Relaxed structures from a DFT study of perovskite CaTiO3; (110) film at -2% biaxial strain

They can include metastable forms, forms that only their symmetry keeps from distorting, and reference structures, such as a clean host or a free molecule. Many lattices were held, and may come from another functional. Learned potentials proposed many of the starting structures, and made any amorphous part.

A crystal, started in the perovskite structure (CaTiO3), relaxed in PBEsol while clamped as a (110) film:
{"group": "Pnma", "cell": {"a": 5.496, "b": 7.455, "c": 5.272}, "sites": [["Ca", "4c", 0.0503, 0.25, 0.5116], ["O", "4c", 0.0223, 0.75, 0.9163], ["O", "8d", 0.209, 0.5437, 0.2926], ["Ti", "4a", 0, 0, 0]]}

A crystal, started in the perovskite structure (CaTiO3), relaxed in r2SCAN+rVV10 while clamped as a (110) film:
{"group": "Pnma", "cell": {"a": 5.498, "b": 7.465, "c": 5.279}, "sites": [["Ca", "4c", 0.0487, 0.25, 0.511], ["O", "4c", 0.0213, 0.75, 0.9181], ["O", "8d", 0.2092, 0.5427, 0.2925], ["Ti", "4a", 0, 0, 0]]}

A crystal, started in the perovskite structure (CaTiO3), relaxed in LDA while clamped as a (110) film:
{"group": "Pnma", "cell": {"a": 5.448, "b": 7.383, "c": 5.221}, "sites": [["Ca", "4c", 0.0525, 0.25, 0.5122], ["O", "4c", 0.0233, 0.75, 0.914], ["O", "8d", 0.2079, 0.5448, 0.294], ["Ti", "4a", 0, 0, 0]]}
